Relaxed structures from a DFT study of Al on Ga's site at the threading mixed (a+c) dislocation in GaN (P63mc)

They can include metastable forms and reference structures, such as a clean host or a free molecule. Learned potentials proposed many of the starting structures, and made any amorphous part.

The defect in the dipole's cell (AlGa335N336), relaxed in r2SCAN:
672
Lattice="19.2073 -19.3712 2.4399 18.9034 19.3712 -3.2153 0 0 10.3674" pbc="T T T"
N 16.954 11.995 -1.867
N 20.17 11.984 -1.759
N 23.336 11.994 -1.796
N 15.48 14.843 -1.813
N 18.728 14.767 -1.66
Ga 13.678 10.166 -1.553
N 21.922 14.761 -1.638
Ga 28.04 7.449 -1.509
Ga 26.448 10.163 -1.373
N 20.63 17.534 -1.433
N 17.454 17.57 -1.444
Ga 16.895 10.118 -1.276
Ga 15.339 12.948 -1.319
Ga 24.911 7.425 -1.202
Ga 20.121 10.129 -1.16
Ga 23.292 10.155 -1.191
Ga 24.936 12.913 -1.187
Ga 26.618 4.718 -1.125
Ga 18.547 7.351 -1.14
Ga 21.756 7.397 -1.095
Ga 18.575 12.897 -1.129
Ga 21.774 12.906 -1.091
Ga 17.156 15.698 -1.002
Ga 20.337 4.616 -0.909
Ga 23.51 4.65 -0.935
Ga 20.36 15.67 -0.94
Ga 28.591 2.091 -0.791
Ga 25.461 1.913 -0.69
Ga 19.084 18.451 -0.715
Ga 35.336 0.975 -0.631
Ga 32.203 1.266 -0.617
Ga 19.144 1.824 -0.619
Ga 22.304 1.866 -0.627
Ga 30.314 -0.507 -0.486
N 32.566 4.784 -0.375
Ga 21.062 -0.927 -0.29
Ga 24.223 -0.889 -0.316
Ga 27.363 -0.808 -0.33
N 7.079 4.641 -0.281
Ga 12.851 0.537 -0.125
Ga 34.168 3.787 -0.117
N 10.352 4.575 -0.114
N 8.861 7.397 -0.063
Ga 26.215 -3.631 0.027
Ga 9.882 0.839 0.03
Ga 3.567 0.917 0.049
Ga 6.732 0.91 0.037
N 31.309 -4.391 0.119
N 10.523 10.208 0.099
Ga 29.49 -3.551 0.244
N 12.118 7.325 0.219
Ga 16.794 -3.8 0.319
Ga 5.443 3.695 0.262
Ga 8.653 3.663 0.33
N 29.552 4.799 0.267
N 13.715 4.409 0.403
N 27.978 7.471 0.431
N 13.722 10.181 0.421
Ga 7.209 6.469 0.453
Ga 11.925 3.575 0.556
Ga 10.427 6.413 0.639
N 15.328 7.283 0.591
N 26.403 10.183 0.571
N 15.375 12.968 0.649
Ga 31.274 -6.288 0.725
N 12.202 -4.772 0.724
Ga 31.188 4.079 0.713
N 24.889 7.419 0.745
N 16.918 10.122 0.69
Ga 15.398 -6.588 0.833
N 26.593 4.691 0.817
N 18.566 7.33 0.824
N 20.117 10.132 0.8
N 23.273 10.165 0.761
N 18.574 12.915 0.831
N 24.892 12.944 0.762
N 10.641 -7.437 0.882
N 17.13 4.504 0.931
Ga 29.605 6.605 0.883
N 21.759 7.378 0.862
Ga 12.081 9.206 0.866
N 21.749 12.926 0.864
N 33.483 -1.653 0.998
N 23.523 4.624 1.017
Ga 13.672 6.289 1.017
N 17.134 15.725 0.959
N 20.324 15.703 1.017
N 20.364 4.582 1.051
Ga 28.015 9.274 1.059
Ga 13.694 12.057 1.071
N 7.548 -7.387 1.233
Ga 13.845 -4.064 1.185
Ga 33.13 -3.533 1.245
N 28.647 2.009 1.159
Ga 15.277 9.174 1.189
N 19.043 18.492 1.239
Ga 12.274 -6.585 1.333
N 9.224 -4.666 1.264
N 35.357 1.029 1.329
N 32.236 1.343 1.322
N 19.172 1.779 1.341
N 22.336 1.833 1.331
N 25.497 1.875 1.269
Ga 26.5 6.534 1.313
Ga 24.874 9.251 1.338
Ga 16.933 11.981 1.349
N 30.295 -0.528 1.439
N 16.015 1.634 1.357
Ga 28.192 3.837 1.408
Ga 16.952 6.4 1.405
Ga 18.513 9.2 1.402
Ga 23.338 11.988 1.438
Ga 15.45 14.799 1.399
Ga 10.69 -9.24 1.497
N 6.158 -4.609 1.493
Ga 20.192 6.453 1.55
Ga 23.368 6.482 1.519
Ga 21.716 9.225 1.453
Ga 20.157 11.972 1.467
N 11.202 -1.986 1.562
N 24.248 -0.926 1.639
N 27.378 -0.853 1.619
Ga 15.611 3.506 1.593
Ga 18.703 14.743 1.562
Ga 21.902 14.745 1.591
N 8.057 -1.851 1.681
N 14.766 -1.367 1.706
N 17.907 -1.06 1.727
N 21.086 -0.967 1.668
Ga 35.143 -0.855 1.74
Ga 18.814 3.652 1.749
Ga 25.137 3.734 1.685
Ga 9.162 -6.505 1.777
Ga 10.829 -3.824 1.847
N 4.895 -1.834 1.757
N 12.834 0.567 1.804
Ga 21.999 3.698 1.773
N 34.142 3.869 1.817
Ga 17.43 17.534 1.78
Ga 20.602 17.511 1.794
N 23.036 -3.713 1.949
Ga 32.114 -0.578 1.883
N 19.876 -3.752 2.024
N 26.245 -3.673 1.989
N 3.593 0.942 2.004
N 6.757 0.938 1.992
N 9.897 0.88 1.981
Ga 27.157 1.034 1.991
Ga 30.357 1.475 2.027
N 23.069 -14.725 2.123
Ga 7.764 -3.71 2.131
Ga 17.674 0.828 2.109
Ga 20.81 0.909 2.083
Ga 23.973 0.95 2.051
Ga 33.849 2.015 2.127
N 19.9 -14.721 2.191
N 21.624 -6.487 2.192
N 24.818 -6.459 2.174
N 29.514 -3.559 2.191
N 5.468 3.719 2.22
N 21.63 -11.98 2.271
N 24.827 -11.968 2.252
N 23.269 -9.224 2.262
N 26.487 -9.197 2.321
N 28.059 -6.398 2.325
N 16.772 -3.884 2.256
Ga 4.629 -3.693 2.251
Ga 14.656 0.575 2.252
N 8.684 3.698 2.293
N 16.782 -14.655 2.385
N 18.474 -11.967 2.433
N 20.093 -9.246 2.361
N 18.474 -6.539 2.374
Ga 19.559 -1.885 2.443
Ga 22.721 -1.84 2.388
Ga 25.886 -1.79 2.384
Ga 29.052 -1.665 2.36
Ga 12.88 -1.403 2.406
Ga 9.705 -1.005 2.384
Ga 6.52 -0.932 2.449
N 7.232 6.488 2.414
Ga 19.607 -18.453 2.523
Ga 16.394 -2.037 2.535
Ga 3.347 -0.925 2.486
N 11.958 3.595 2.514
N 31.065 3.76 2.529
N 16.936 -9.256 2.62
N 10.463 6.431 2.606
Ga 21.475 -15.685 2.723
N 31.341 -6.291 2.703
Ga 21.495 -4.622 2.693
Ga 24.672 -4.583 2.67
Ga 11.564 1.698 2.713
Ga 2.045 1.846 2.731
Ga 5.212 1.849 2.709
Ga 8.385 1.816 2.723
Ga 18.336 -15.676 2.837
N 15.333 -11.935 2.753
Ga 23.239 -7.37 2.846
N 15.339 -6.56 2.772
Ga 27.93 -4.494 2.798
N 29.543 6.54 2.821
N 12.117 9.199 2.839
Ga 20.062 -12.919 2.942
Ga 23.223 -12.908 2.853
Ga 21.697 -10.153 2.939
Ga 24.875 -10.125 2.912
Ga 26.444 -7.325 2.902
Ga 18.39 -4.684 2.86
Ga 7.099 4.614 2.941
Ga 32.671 4.685 2.872
Ga 28.084 -10.112 3.036
N 13.785 -9.24 3.011
Ga 20.089 -7.41 2.953
N 13.727 -3.781 3.003
N 13.735 6.298 2.995
N 27.966 9.243 3
N 13.717 12.068 3.045
Ga 18.552 -10.162 3.119
Ga 29.679 -7.271 3.139
Ga 10.359 4.532 3.099
Ga 16.938 -12.884 3.178
N 12.201 -11.894 3.2
Ga 16.968 -7.44 3.236
N 33.117 -3.531 3.199
Ga 8.85 7.381 3.153
N 15.308 9.172 3.161
N 12.212 -6.528 3.272
Ga 15.318 -4.722 3.329
N 28.095 3.744 3.347
N 26.444 6.489 3.257
N 24.845 9.234 3.287
Ga 10.489 10.196 3.31
N 16.954 11.995 3.316
Ga 15.412 -10.143 3.448
N 10.634 -9.207 3.438
Ga 31.36 -4.423 3.356
N 16.979 6.379 3.371
Ga 12.079 7.3 3.429
N 18.527 9.196 3.366
N 21.709 9.214 3.403
N 20.17 11.979 3.427
N 23.335 11.99 3.391
N 15.48 14.843 3.371
N 15.541 3.52 3.528
Ga 29.698 4.745 3.511
N 20.182 6.429 3.509
N 23.333 6.45 3.473
N 18.729 14.766 3.524
N 21.922 14.761 3.546
Ga 13.829 -12.802 3.596
N 25.068 3.68 3.632
Ga 13.758 4.419 3.641
Ga 13.678 10.166 3.631
Ga 13.838 -7.445 3.67
N 9.102 -6.464 3.72
N 35.109 -0.815 3.693
N 18.77 3.622 3.707
N 21.947 3.655 3.726
Ga 28.039 7.449 3.675
N 17.454 17.57 3.74
N 10.734 -3.74 3.783
N 32.083 -0.565 3.819
Ga 15.296 7.291 3.802
Ga 26.446 10.162 3.81
N 20.63 17.534 3.751
Ga 12.263 -10.107 3.868
Ga 16.895 10.118 3.907
Ga 15.339 12.948 3.865
Ga 12.349 -4.728 3.97
N 20.755 0.86 4.037
N 23.909 0.896 4.007
N 27.087 0.975 3.952
N 30.291 1.36 3.966
Ga 18.548 7.351 4.043
Ga 24.911 7.425 3.981
Ga 20.119 10.13 4.043
Ga 23.294 10.156 4.013
Ga 24.936 12.913 3.996
Ga 10.706 -7.417 4.126
N 7.698 -3.661 4.078
N 17.625 0.788 4.058
N 33.842 2.095 4.075
Ga 17.085 4.555 4.144
Ga 26.618 4.718 4.059
Ga 21.757 7.393 4.107
Ga 18.575 12.896 4.054
Ga 21.774 12.905 4.092
N 4.578 -3.654 4.203
Ga 33.465 -1.725 4.218
N 14.619 0.548 4.185
Ga 23.51 4.649 4.248
Ga 17.156 15.697 4.182
Ga 20.36 15.67 4.244
N 22.669 -1.892 4.343
N 25.836 -1.847 4.339
N 28.976 -1.756 4.315
N 12.826 -1.328 4.342
N 9.646 -0.954 4.343
Ga 20.337 4.615 4.274
N 19.508 -1.939 4.398
N 3.297 -0.884 4.441
N 6.463 -0.886 4.405
Ga 28.59 2.091 4.393
N 19.63 -18.421 4.479
Ga 7.574 -7.387 4.474
Ga 9.253 -4.692 4.508
N 16.392 -2.114 4.486
Ga 25.461 1.913 4.494
Ga 19.084 18.45 4.469
N 21.445 -4.663 4.645
N 24.644 -4.618 4.63
Ga 35.336 0.976 4.553
Ga 32.203 1.267 4.567
Ga 15.99 1.71 4.579
Ga 19.144 1.823 4.565
Ga 22.304 1.866 4.557
N 21.493 -15.661 4.677
Ga 6.151 -4.625 4.728
Ga 30.313 -0.507 4.698
N 11.501 1.781 4.672
N 1.997 1.887 4.685
N 5.168 1.89 4.664
N 8.345 1.864 4.68
N 18.342 -15.642 4.787
N 23.232 -12.891 4.807
N 23.22 -7.386 4.801
N 18.315 -4.74 4.805
N 27.921 -4.545 4.769
Ga 11.15 -2.073 4.796
N 32.565 4.784 4.808
N 20.055 -12.902 4.891
N 21.683 -10.15 4.89
N 24.881 -10.122 4.87
N 20.045 -7.429 4.9
N 26.448 -7.341 4.866
Ga 8.026 -1.885 4.908
Ga 14.737 -1.285 4.944
Ga 17.887 -0.997 4.949
Ga 21.062 -0.927 4.894
Ga 24.223 -0.889 4.868
Ga 27.363 -0.808 4.853
N 7.079 4.641 4.903
N 28.109 -10.112 5.002
Ga 4.866 -1.856 4.985
N 16.909 -12.86 5.12
N 18.517 -10.161 5.064
N 29.715 -7.288 5.113
Ga 12.851 0.537 5.058
Ga 34.168 3.787 5.067
N 10.352 4.575 5.07
N 8.861 7.397 5.121
Ga 18.094 -17.506 5.242
N 16.901 -7.47 5.179
Ga 23.012 -3.678 5.176
Ga 26.215 -3.632 5.211
Ga 9.882 0.839 5.213
Ga 3.567 0.918 5.233
Ga 6.732 0.91 5.221
N 15.202 -4.812 5.267
N 31.309 -4.391 5.303
Ga 19.863 -3.711 5.256
N 10.524 10.209 5.282
Ga 19.953 -14.756 5.425
Ga 23.105 -14.752 5.352
N 15.357 -10.159 5.389
Ga 21.624 -6.461 5.424
Ga 24.801 -6.431 5.4
Ga 29.49 -3.551 5.428
Ga 5.443 3.695 5.446
N 12.118 7.325 5.403
N 13.762 -12.843 5.536
Ga 21.66 -11.991 5.503
Ga 24.838 -11.977 5.478
Ga 23.275 -9.215 5.492
Ga 26.474 -9.19 5.543
Ga 28.023 -6.377 5.544
Ga 16.793 -3.8 5.503
Ga 8.653 3.663 5.513
N 29.551 4.799 5.45
Ga 16.857 -14.707 5.626
Ga 20.12 -9.238 5.597
N 13.765 -7.479 5.61
Ga 18.496 -6.51 5.615
N 13.715 4.409 5.586
Ga 7.21 6.469 5.637
N 27.977 7.471 5.615
N 13.724 10.181 5.605
Ga 18.526 -11.986 5.672
Ga 11.925 3.575 5.74
N 12.201 -10.136 5.808
Ga 10.427 6.414 5.823
N 15.329 7.283 5.775
N 26.396 10.182 5.755
N 15.377 12.967 5.833
Ga 16.984 -9.267 5.861
Ga 31.274 -6.288 5.909
N 12.202 -4.773 5.908
Ga 31.187 4.08 5.897
N 24.889 7.419 5.927
N 16.924 10.122 5.873
N 24.888 12.939 5.945
Ga 15.4 -11.972 5.994
Ga 15.397 -6.588 6.017
N 26.592 4.691 6
N 18.565 7.33 6.006
Ga 12.083 9.206 6.049
N 20.155 10.11 6.007
N 23.238 10.144 5.97
N 18.578 12.909 6.014
N 21.749 12.926 6.045
N 10.641 -7.437 6.065
N 17.131 4.504 6.114
Ga 29.604 6.606 6.067
N 21.758 7.421 6.068
N 17.136 15.723 6.143
N 33.483 -1.653 6.181
N 20.367 4.589 6.234
N 23.52 4.629 6.2
Ga 13.673 6.289 6.201
Ga 28.011 9.274 6.242
N 20.325 15.702 6.201
Ga 13.842 -9.27 6.255
N 28.646 2.01 6.343
Ga 13.695 12.057 6.255
Ga 12.27 -11.933 6.443
N 7.548 -7.388 6.417
N 9.224 -4.667 6.448
Ga 13.845 -4.065 6.369
Ga 33.13 -3.533 6.429
Ga 15.28 9.174 6.372
N 19.043 18.492 6.423
Ga 12.274 -6.585 6.516
N 35.357 1.029 6.513
N 32.236 1.343 6.506
N 16.015 1.634 6.54
N 19.173 1.782 6.525
N 22.336 1.835 6.515
N 25.497 1.876 6.453
Ga 26.499 6.534 6.498
Ga 24.866 9.25 6.523
Ga 16.935 11.98 6.533
N 30.295 -0.528 6.623
Ga 28.192 3.838 6.592
Ga 16.953 6.4 6.59
Ga 18.521 9.199 6.586
Al 21.716 9.224 6.633
Ga 20.162 11.966 6.65
Ga 23.333 11.982 6.621
Ga 15.451 14.798 6.583
Ga 10.689 -9.24 6.681
N 6.157 -4.61 6.677
N 11.202 -1.987 6.746
Ga 20.195 6.46 6.732
Ga 23.364 6.489 6.702
Ga 18.705 14.74 6.745
N 24.248 -0.925 6.823
N 27.378 -0.853 6.803
Ga 15.612 3.506 6.777
Ga 21.902 14.743 6.775
N 8.057 -1.852 6.865
N 4.895 -1.834 6.941
N 14.766 -1.367 6.89
N 17.908 -1.058 6.911
N 21.086 -0.966 6.851
Ga 35.143 -0.855 6.924
Ga 18.815 3.656 6.932
Ga 25.135 3.736 6.868
Ga 9.162 -6.505 6.961
Ga 10.829 -3.824 7.031
N 12.835 0.567 6.988
Ga 21.999 3.701 6.957
N 34.142 3.869 7
Ga 17.431 17.532 6.964
Ga 20.602 17.511 6.978
N 23.036 -3.712 7.133
Ga 32.114 -0.579 7.066
N 18.045 -17.457 7.195
N 19.876 -3.751 7.208
N 26.244 -3.673 7.173
N 3.593 0.941 7.188
N 6.757 0.938 7.176
N 9.897 0.88 7.165
Ga 23.973 0.951 7.234
Ga 27.157 1.035 7.175
Ga 30.357 1.475 7.211
N 23.069 -14.725 7.306
Ga 7.764 -3.711 7.315
Ga 17.675 0.829 7.292
Ga 20.811 0.911 7.267
Ga 33.849 2.015 7.31
N 19.899 -14.721 7.375
N 24.828 -11.968 7.436
N 23.269 -9.224 7.446
N 21.624 -6.487 7.375
N 24.818 -6.459 7.358
N 16.772 -3.884 7.44
Ga 4.629 -3.693 7.435
N 29.513 -3.558 7.375
Ga 14.656 0.575 7.436
N 5.468 3.719 7.404
N 21.63 -11.98 7.454
N 20.093 -9.246 7.545
N 26.487 -9.197 7.505
N 28.059 -6.398 7.509
Ga 29.052 -1.664 7.544
N 8.684 3.698 7.476
N 16.782 -14.655 7.569
N 18.474 -11.967 7.616
N 18.474 -6.538 7.558
Ga 19.559 -1.884 7.627
Ga 22.721 -1.84 7.572
Ga 25.886 -1.79 7.567
Ga 12.88 -1.403 7.59
Ga 9.705 -1.005 7.567
Ga 6.52 -0.932 7.632
N 7.232 6.488 7.597
Ga 19.607 -18.452 7.707
Ga 16.395 -2.036 7.719
Ga 3.347 -0.925 7.67
N 11.959 3.595 7.698
N 31.065 3.76 7.712
N 16.936 -9.256 7.804
N 10.463 6.431 7.789
Ga 21.475 -15.685 7.907
N 15.333 -11.935 7.937
N 31.342 -6.292 7.887
Ga 21.495 -4.622 7.876
Ga 24.672 -4.583 7.854
Ga 11.564 1.698 7.897
Ga 2.045 1.846 7.915
Ga 5.212 1.849 7.893
Ga 8.385 1.816 7.907
Ga 18.336 -15.676 8.021
Ga 23.223 -12.908 8.036
Ga 23.239 -7.37 8.03
N 15.339 -6.56 7.956
Ga 18.39 -4.684 8.044
Ga 27.93 -4.494 7.982
N 29.543 6.54 8.005
N 12.117 9.199 8.022
Ga 20.062 -12.919 8.125
Ga 21.697 -10.153 8.123
Ga 24.875 -10.125 8.096
Ga 20.089 -7.41 8.136
Ga 26.444 -7.325 8.085
Ga 7.099 4.614 8.124
Ga 32.671 4.685 8.055
Ga 28.085 -10.112 8.22
N 13.784 -9.24 8.195
N 13.726 -3.781 8.186
N 13.735 6.298 8.179
N 27.967 9.244 8.183
N 13.717 12.068 8.229
Ga 18.552 -10.162 8.303
Ga 29.679 -7.271 8.323
Ga 10.358 4.532 8.283
Ga 8.85 7.381 8.337
N 15.308 9.173 8.344
Ga 16.938 -12.884 8.362
N 12.201 -11.894 8.384
Ga 16.968 -7.44 8.42
N 33.118 -3.532 8.383
N 26.445 6.489 8.441
N 12.212 -6.529 8.456
Ga 15.318 -4.721 8.513
Ga 31.361 -4.424 8.54
N 28.095 3.744 8.53
N 18.524 9.195 8.548
N 21.709 9.215 8.537
N 24.849 9.233 8.469
Ga 10.489 10.196 8.494
Ga 15.412 -10.143 8.631
N 10.631 -9.207 8.623
N 16.978 6.379 8.555
Ga 12.079 7.3 8.612
N 15.541 3.52 8.712
Ga 29.698 4.745 8.695
N 20.18 6.428 8.69
N 23.336 6.449 8.653
Ga 13.829 -12.801 8.78
N 25.068 3.681 8.815
Ga 13.758 4.419 8.825
Ga 13.838 -7.445 8.854
N 9.101 -6.465 8.904
N 35.109 -0.816 8.876
N 18.77 3.622 8.89
N 21.947 3.656 8.91
N 10.734 -3.741 8.967
N 32.084 -0.565 9.002
Ga 15.296 7.291 8.986
Ga 12.262 -10.107 9.052
N 27.087 0.975 9.135
N 30.291 1.36 9.15
Ga 12.349 -4.729 9.153
N 17.625 0.788 9.242
N 20.755 0.86 9.22
N 23.909 0.896 9.19
Ga 10.705 -7.417 9.31
N 7.697 -3.663 9.261
N 33.842 2.094 9.259
Ga 17.085 4.555 9.327
N 4.578 -3.655 9.386
Ga 33.465 -1.725 9.402
N 14.619 0.548 9.369
N 22.669 -1.892 9.527
N 25.836 -1.847 9.522
N 28.976 -1.756 9.498
N 12.826 -1.328 9.526
N 9.646 -0.954 9.527
N 19.508 -1.939 9.582
N 3.297 -0.884 9.624
N 6.462 -0.886 9.588
N 19.63 -18.421 9.663
Ga 7.572 -7.388 9.658
Ga 9.252 -4.693 9.692
N 16.392 -2.114 9.67
N 21.445 -4.663 9.829
N 24.644 -4.618 9.814
Ga 15.99 1.71 9.762
N 5.168 1.889 9.848
N 21.493 -15.661 9.86
Ga 6.149 -4.628 9.912
N 11.501 1.781 9.855
N 1.997 1.887 9.869
N 8.345 1.864 9.864
N 18.342 -15.642 9.97
N 23.232 -12.891 9.991
N 23.22 -7.386 9.985
N 26.448 -7.341 10.049
N 18.315 -4.74 9.989
N 27.921 -4.545 9.952
Ga 11.15 -2.073 9.979
N 20.055 -12.902 10.075
N 21.683 -10.15 10.074
N 24.881 -10.122 10.054
N 20.045 -7.429 10.084
Ga 8.025 -1.886 10.091
Ga 14.737 -1.285 10.127
Ga 17.887 -0.997 10.132
N 18.517 -10.161 10.248
N 28.109 -10.112 10.186
Ga 4.866 -1.856 10.169
N 16.909 -12.86 10.304
N 29.715 -7.288 10.296
Ga 18.094 -17.506 10.425
N 16.901 -7.47 10.362
Ga 19.863 -3.711 10.44
Ga 23.012 -3.678 10.36
Ga 23.105 -14.752 10.535
N 15.202 -4.812 10.451
Ga 19.953 -14.756 10.609
N 15.357 -10.159 10.573
Ga 21.624 -6.461 10.607
Ga 24.801 -6.431 10.584
N 13.762 -12.843 10.72
Ga 21.66 -11.991 10.687
Ga 24.838 -11.977 10.662
Ga 23.275 -9.215 10.676
Ga 26.474 -9.19 10.727
Ga 28.023 -6.377 10.727
Ga 16.857 -14.707 10.809
Ga 20.12 -9.238 10.781
N 13.765 -7.479 10.794
Ga 18.496 -6.51 10.799
Ga 18.526 -11.986 10.855
N 12.201 -10.136 10.992
Ga 16.984 -9.267 11.045
Ga 15.4 -11.972 11.178
Ga 13.842 -9.269 11.438
Ga 12.27 -11.932 11.627
N 18.046 -17.457 12.379
